Relaxed structures from a DFT study of the reaction C2H2N3* + H* → triazole at a full inhibitor layer of 1,2,4-triazole (bound by triazole + OH* → C2H2N3* + H2O; 4.2 per nm²) on amorphous HfO2 with 6.7 OH per nm²

They can include metastable forms and reference structures, such as a clean host or a free molecule. Learned potentials proposed many of the starting structures, and made any amorphous part.

A slab (C10H19Hf28N15O58), relaxed in r2SCAN+rVV10 with the first 49 atoms held:
130
Lattice="11.0452 0 0 -0.3012 10.8186 0 0 0 30" pbc="T T F"
H 3.936 6.808 6
O 4.147 7.473 6.655
H 0.503 1.544 7.021
H 2.618 3.776 7.005
O 1.034 0.885 7.479
O 1.971 3.436 7.627
H 6.892 8.544 7.691
O 1.544 9.102 7.87
O 9.528 8.735 8.066
Hf 3.057 7.979 8.209
H 4.377 10.627 8.22
O 2.018 6.307 8.3
O 4.565 9.685 8.312
O 6.901 8.257 8.61
Hf -0.088 9.996 8.559
O 10.165 4.413 8.75
Hf 2.333 1.742 8.914
O 4.261 1.958 8.916
Hf 1.026 4.792 8.981
H 6.879 6.044 8.958
O 9.872 0.572 9.287
O 6.962 5.309 9.578
O 7.571 2.533 9.751
Hf 8.725 8.243 9.782
O 1.72 0.124 9.932
Hf 5.617 9.168 10.042
O 1.548 3.061 10.13
Hf 8.717 4.309 10.109
O 3.958 7.954 10.117
Hf 5.618 2.347 10.356
O 9.403 6.454 10.389
O 10.53 9.066 10.431
O 5.564 0.263 10.567
Hf 8.797 1.012 10.78
O 7.66 9.826 10.836
O 0.983 5.385 10.872
O 5.046 4.194 10.951
O 6.887 7.56 10.973
O 9.74 2.813 11.216
Hf 6.206 5.764 11.69
O 1.466 8.172 11.661
Hf 0.733 10.249 11.7
Hf -0.152 6.857 11.828
Hf 0.517 3.438 11.92
O 7.726 4.499 11.956
O 4.279 2.079 12.061
O 6.846 1.814 12.203
Hf 3.387 7.977 12.179
O 5.192 9.052 12.168
O 10.005 0.171 12.216
O 1.042 1.474 12.327
O 4.171 6.128 12.362
O 10.318 5.046 12.631
O 2.841 10.21 12.564
Hf 5.114 0.29 12.691
Hf 3.986 3.934 12.765
O 9.362 8.103 12.777
Hf 7.342 8.72 12.79
O 2.077 4.07 13.188
Hf 7.573 3.126 13.53
O 6.731 6.884 13.464
O 5.818 4.381 13.583
O 6.644 10.477 13.613
O 0.443 9.891 13.698
Hf 10.8 1.038 13.941
O 0.374 6.898 13.923
O -0.003 3.107 14.074
O 8.883 1.722 14.165
O 2.962 8.185 14.233
H 5.786 4.747 14.524
O 8.325 4.766 14.615
O 4.359 0.292 14.683
O 3.899 3.003 14.668
Hf 10.327 5.083 14.659
Hf 10.106 8.565 14.709
Hf 2.222 10.086 14.746
O 7.906 8.689 14.907
O 1.618 1.167 15.039
O 6.599 2.087 15.052
Hf 1.882 3.202 15.147
Hf 7.922 0.255 15.248
Hf 7.515 6.555 15.299
O 9.593 10.486 15.29
Hf 1.853 6.916 15.414
O 3.561 5.883 15.512
O 1.078 5.026 15.621
O 9.524 6.786 15.669
O 0.865 8.665 15.833
Hf 4.894 1.752 15.996
O 6.161 5.22 15.993
O 6.393 0.163 16.615
N 10.051 3.681 16.558
N 0.052 2.796 16.738
C 8.951 3 16.838
H 7.966 3.435 16.761
O 3.28 3.323 16.933
Hf 4.517 5.261 17.026
N 2.617 10.335 17.007
N 9.179 1.709 17.148
C 10.531 1.651 17.096
H 0.06 0.758 17.287
N 6.802 7.426 17.307
H 5.895 10.385 17.347
N 3.761 0.483 17.48
N 1.874 6.701 17.699
H 2.941 3.101 17.81
N 5.547 7.118 17.79
H 8.13 8.991 17.804
N 5.76 2.584 18.017
C 7.173 8.515 17.968
H 1.186 9.153 17.999
C 1.95 9.9 18.082
H -0.101 7.186 18.271
N 2.871 6.044 18.376
N 5.423 3.816 18.538
C 0.846 6.746 18.547
C 5.264 8.071 18.684
C 3.55 0.538 18.8
H 7.025 1.07 18.794
N 6.249 8.965 18.829
C 6.588 2.046 18.921
H 4.327 8.105 19.219
N 2.318 10.498 19.218
H 4.098 1.206 19.447
C 2.36 5.767 19.582
C 6.085 3.912 19.693
N 1.103 6.184 19.731
N 6.811 2.83 19.979
H 6.025 4.791 20.319
H 2.931 5.257 20.345

A slab (C8H16Hf28N12O58), relaxed in r2SCAN+rVV10 with the first 49 atoms held:
122
Lattice="11.0452 0 0 -0.3012 10.8186 0 0 0 30" pbc="T T F"
H 3.936 6.808 6
O 4.147 7.473 6.655
H 0.503 1.544 7.021
H 2.618 3.776 7.005
O 1.034 0.885 7.479
O 1.971 3.436 7.627
H 6.892 8.544 7.691
O 1.544 9.102 7.87
O 9.528 8.735 8.066
Hf 3.057 7.979 8.209
H 4.377 10.627 8.22
O 2.018 6.307 8.3
O 4.565 9.685 8.312
O 6.901 8.257 8.61
Hf -0.088 9.996 8.559
O 10.165 4.413 8.75
Hf 2.333 1.742 8.914
O 4.261 1.958 8.916
Hf 1.026 4.792 8.981
H 6.879 6.044 8.958
O 9.872 0.572 9.287
O 6.962 5.309 9.578
O 7.571 2.533 9.751
Hf 8.725 8.243 9.782
O 1.72 0.124 9.932
Hf 5.617 9.168 10.042
O 1.548 3.061 10.13
Hf 8.717 4.309 10.109
O 3.958 7.954 10.117
Hf 5.618 2.347 10.356
O 9.403 6.454 10.389
O 10.53 9.066 10.431
O 5.564 0.263 10.567
Hf 8.797 1.012 10.78
O 7.66 9.826 10.836
O 0.983 5.385 10.872
O 5.046 4.194 10.951
O 6.887 7.56 10.973
O 9.74 2.813 11.216
Hf 6.206 5.764 11.69
O 1.466 8.172 11.661
Hf 0.733 10.249 11.7
Hf -0.152 6.857 11.828
Hf 0.517 3.438 11.92
O 7.726 4.499 11.956
O 4.279 2.079 12.061
O 6.846 1.814 12.203
Hf 3.387 7.977 12.179
O 5.192 9.052 12.168
O 9.985 0.191 12.25
O 4.175 6.158 12.349
O 1.023 1.498 12.363
O 10.288 5.038 12.591
O 2.814 10.21 12.572
Hf 5.068 0.308 12.699
Hf 4.014 3.955 12.761
O 9.382 8.112 12.787
Hf 7.348 8.71 12.756
O 2.056 4.121 13.206
O 5.804 4.386 13.53
O 6.776 6.872 13.458
O 6.626 10.462 13.534
Hf 7.471 3.156 13.551
O 0.425 9.931 13.728
O 0.374 6.851 13.918
Hf 10.783 1.082 13.996
O 8.855 1.763 14.239
O -0.024 3.138 14.193
O 2.921 8.164 14.273
O 3.902 2.861 14.512
Hf 10.319 5.091 14.575
O 4.348 0.229 14.712
Hf 10.081 8.621 14.731
O 8.351 4.707 14.763
Hf 2.205 10.09 14.789
H 5.779 4.855 14.889
O 7.882 8.71 14.894
O 6.532 2.031 15.018
Hf 7.849 0.226 15.147
O 1.577 1.253 15.129
Hf 2.02 3.28 15.14
Hf 7.504 6.555 15.295
O 3.351 5.619 15.416
Hf 1.788 6.878 15.423
O 9.553 10.539 15.368
O 9.503 6.811 15.63
O 0.879 4.955 15.793
O 5.978 5.233 15.838
O 0.819 8.646 15.844
Hf 4.845 1.757 16.037
O 6.504 0.181 16.668
O 3.422 3.245 16.828
Hf 4.303 5.062 17.014
N 2.6 10.327 17.018
N 6.7 7.29 17.278
H 5.98 10.361 17.359
N 3.84 0.386 17.489
N 1.863 6.749 17.7
N 5.434 6.996 17.747
H 8.052 8.833 17.788
C 7.086 8.374 17.948
N 5.908 2.607 17.951
H 1.047 9.318 18.011
C 1.89 9.972 18.095
N 2.754 5.924 18.337
H -0.029 7.464 18.315
N 5.619 3.871 18.404
C 0.85 6.888 18.559
C 5.167 7.95 18.639
H 7.307 1.187 18.668
C 3.638 0.469 18.804
C 6.879 2.17 18.761
N 6.165 8.835 18.797
H 4.229 7.999 19.172
N 2.322 10.528 19.228
H 4.244 1.097 19.438
C 6.444 4.09 19.431
C 2.213 5.651 19.53
N 7.237 3.053 19.699
N 1.028 6.233 19.708
H 6.447 5.022 19.977
H 2.705 5.019 20.254
